Relaxed structures from a DFT study of gaseous CoI; name: cobalt monoiodide

They can include metastable forms and fragments. An ion may have rearranged or come apart. Learned potentials proposed many of the starting structures.

The neutral form of CoI (1 Co and 1 I atoms, triplet), relaxed in ωB97X-D3(BJ):
2
pbc="F F F"
Co 0.764 0.918 0.129
I -0.764 -0.918 -0.129

The cation of CoI (1 Co and 1 I atoms, charge +1, quartet), relaxed in ωB97X-D3(BJ):
2
pbc="F F F"
Co 0.752 0.904 0.111
I -0.752 -0.904 -0.111

The anion of CoI (1 Co and 1 I atoms, charge -1, quartet), relaxed in ωB97X-D3(BJ):
2
pbc="F F F"
Co 0.816 0.982 0.138
I -0.816 -0.982 -0.138
